Relaxed structures from a DFT study of the reaction O-H* + O-Sn(NMe2)3* → (O)2Sn(NMe2)2* + HNMe2 (later ligand exchange; following O-H* + Sn(NMe2)4 → O-Sn(NMe2)3* + HNMe2; the grafted Sn is bonded to one O of the surface) on amorphous SiO2 with 4.1 OH per nm²

They can include metastable forms and reference structures, such as a clean host or a free molecule. Learned potentials proposed many of the starting structures, and made any amorphous part.

A slab (C4H22N2O60Si29Sn), relaxed in r2SCAN+rVV10 with the first 34 atoms held:
118
Lattice="12.0481 0 0 -0.1842 12.0409 0 0 0 27.5" pbc="T T F"
H 6.495 8.504 6
H 1.397 2.37 6.221
H 5.891 4.253 6.189
H 11.44 11.547 6.236
O 0.269 11.59 6.618
O 0.771 2.226 6.933
O 8.161 3.645 7.092
H 10.634 4.226 7.212
Si 6.606 3.958 7.436
Si 6.571 8.685 7.449
Si 0.771 0.764 7.654
O 7.192 10.182 7.744
H 2.94 4.14 7.884
Si 9.444 3.98 8.027
O 5.941 2.668 8.148
O 7.549 7.546 8.092
O 5.076 8.57 8.086
O 2.237 0.405 8.21
O 6.488 5.182 8.481
O 9.145 0.083 8.704
O 11.695 0.874 8.784
O 9.067 5.368 8.81
O 3.884 10.753 8.875
O 9.703 2.679 8.951
Si 7.654 6.183 8.968
Si 7.948 10.878 9
Si 3.326 0.06 9.346
Si 10.2 1.178 9.301
Si 4.285 9.267 9.312
O 8.806 9.659 9.647
O 2.968 8.441 9.835
O 6.863 11.426 10.101
O 5.329 9.28 10.562
O 2.308 11.819 10.685
Si 3.006 4.297 9.331
O 3.002 5.893 9.464
O 4.471 1.164 9.66
Si 5.36 2.518 9.666
O 4.376 3.748 9.986
O 1.797 3.599 10.158
O 7.324 6.425 10.535
Si 2.848 7.022 10.578
O 6.528 2.633 10.8
O 10.347 1.095 10.902
Si 9.204 9.478 11.214
O 1.412 6.792 11.299
O 10.688 10.007 11.49
O 11.731 3.268 11.571
O 4.138 7.028 11.577
Si 1.3 3.315 11.678
O 9.005 7.966 11.72
Si 7.11 11.49 11.703
O 9.042 3.182 11.778
Si 10.45 2.355 11.924
Si 4.963 8.4 11.911
O 7.957 0.866 12.028
Si 7.607 2.439 11.995
Si 7.661 7.087 11.964
Si 2.018 0.291 12.141
O 8.187 10.367 12.105
O 1.967 1.924 12.217
O 0.337 11.806 12.366
O 6.41 7.995 12.497
O 1.698 4.575 12.652
O 5.874 11.315 12.732
Si 1.186 6.123 12.767
O 3.97 9.259 12.847
Si 11.445 10.581 12.797
O 7.949 6.04 13.157
O 0.277 9.325 13.307
O 2.776 11.631 13.264
O 10.698 1.81 13.412
O 11.724 6.148 13.374
O 7.11 2.754 13.507
O 1.972 7.176 13.738
O 10.394 11.205 13.885
Si 3.374 10.283 13.952
Si 1.181 8.476 14.355
Si 5.957 11.263 14.382
Si 10.303 0.668 14.49
H 8.019 10.399 14.511
Si 8.265 6.405 14.718
O 8.727 0.92 14.79
Si 7.376 1.829 14.838
O 9.715 7.157 14.775
Si 11.235 6.613 14.874
O 2.289 9.515 14.884
O 7.137 10.252 14.874
O 4.578 10.664 14.941
O 6.213 0.72 14.957
H 7.048 8.267 15.162
O 7.148 7.335 15.409
O 0.135 7.836 15.412
O 8.39 5.029 15.571
O 11.158 0.822 15.837
H 7.427 3.728 15.888
O 11.338 5.389 15.918
O 7.324 2.783 16.136
H 10.883 1.619 16.371
Sn 9.813 4.721 16.952
H 0.406 3.529 17.372
N 10.45 2.855 17.498
H 9.018 7.866 17.685
H 10.735 7.447 17.89
H 8.567 2.065 18.026
C 11.808 2.994 18.067
H 0.171 1.991 18.21
C 9.74 7.339 18.324
C 9.572 2.143 18.439
H 7.287 6.22 18.442
N 9.413 5.928 18.526
H 9.969 1.132 18.575
H 11.81 3.509 19.037
C 8.065 5.765 19.07
H 7.826 4.707 19.201
H 9.748 7.835 19.301
H 9.532 2.626 19.424
H 8.022 6.241 20.056

A slab (C4H22N2O60Si29Sn), relaxed in r2SCAN+rVV10 with the first 34 atoms held:
118
Lattice="12.0481 0 0 -0.1842 12.0409 0 0 0 27.5" pbc="T T F"
H 6.495 8.504 6
H 1.397 2.37 6.221
H 5.891 4.253 6.189
H 11.44 11.547 6.236
O 0.269 11.59 6.618
O 0.771 2.226 6.933
O 8.161 3.645 7.092
H 10.634 4.226 7.212
Si 6.606 3.958 7.436
Si 6.571 8.685 7.449
Si 0.771 0.764 7.654
O 7.192 10.182 7.744
H 2.94 4.14 7.884
Si 9.444 3.98 8.027
O 5.941 2.668 8.148
O 7.549 7.546 8.092
O 5.076 8.57 8.086
O 2.237 0.405 8.21
O 6.488 5.182 8.481
O 9.145 0.083 8.704
O 11.695 0.874 8.784
O 9.067 5.368 8.81
O 3.884 10.753 8.875
O 9.703 2.679 8.951
Si 7.654 6.183 8.968
Si 7.948 10.878 9
Si 3.326 0.06 9.346
Si 10.2 1.178 9.301
Si 4.285 9.267 9.312
O 8.806 9.659 9.647
O 2.968 8.441 9.835
O 6.863 11.426 10.101
O 5.329 9.28 10.562
O 2.308 11.819 10.685
Si 3.005 4.297 9.332
O 2.998 5.893 9.466
O 4.471 1.165 9.66
Si 5.36 2.519 9.666
O 4.376 3.748 9.986
O 1.797 3.597 10.158
O 7.323 6.426 10.535
Si 2.847 7.023 10.579
O 6.527 2.633 10.801
O 10.347 1.095 10.901
Si 9.205 9.479 11.213
O 1.412 6.794 11.303
O 10.69 10.007 11.488
O 11.731 3.269 11.572
O 4.139 7.028 11.576
Si 1.3 3.315 11.678
O 9.006 7.966 11.719
Si 7.111 11.489 11.703
O 9.041 3.182 11.778
Si 10.45 2.355 11.924
Si 4.964 8.4 11.911
O 7.957 0.866 12.028
Si 7.607 2.438 11.996
Si 7.662 7.087 11.963
Si 2.019 0.291 12.141
O 8.189 10.367 12.105
O 1.967 1.924 12.218
O 0.339 11.804 12.369
O 6.41 7.994 12.497
O 1.7 4.575 12.652
O 5.875 11.311 12.732
Si 1.187 6.122 12.771
O 3.969 9.258 12.846
Si 11.446 10.58 12.797
O 7.953 6.039 13.154
O 0.276 9.323 13.307
O 2.78 11.633 13.264
O 10.698 1.81 13.411
O 11.728 6.143 13.384
O 7.11 2.753 13.508
O 1.974 7.176 13.741
O 10.393 11.204 13.883
Si 3.375 10.283 13.951
Si 1.182 8.477 14.356
Si 5.96 11.258 14.382
Si 10.304 0.667 14.49
H 8.02 10.389 14.502
Si 8.27 6.395 14.716
O 8.729 0.923 14.793
Si 7.375 1.827 14.839
O 9.717 7.153 14.778
Si 11.238 6.613 14.883
O 2.288 9.518 14.883
O 7.14 10.248 14.872
O 4.581 10.661 14.941
O 6.215 0.715 14.956
H 7.046 8.249 15.168
O 7.15 7.317 15.413
O 0.137 7.839 15.416
O 8.401 5.013 15.557
O 11.162 0.82 15.834
H 7.426 3.723 15.887
O 11.344 5.395 15.932
O 7.316 2.78 16.138
H 10.888 1.617 16.368
Sn 9.813 4.717 16.953
H 0.407 3.534 17.38
N 10.454 2.851 17.494
H 9.082 7.871 17.674
H 8.57 2.059 18.014
H 10.767 7.4 17.997
C 11.809 2.989 18.067
H 0.177 1.985 18.198
H 7.255 6.269 18.278
C 9.573 2.134 18.429
C 9.74 7.317 18.357
N 9.359 5.914 18.521
H 9.969 1.122 18.559
H 11.807 3.49 19.043
C 7.969 5.787 18.96
H 7.692 4.735 19.063
H 9.691 7.805 19.338
H 9.532 2.611 19.417
H 7.865 6.256 19.944
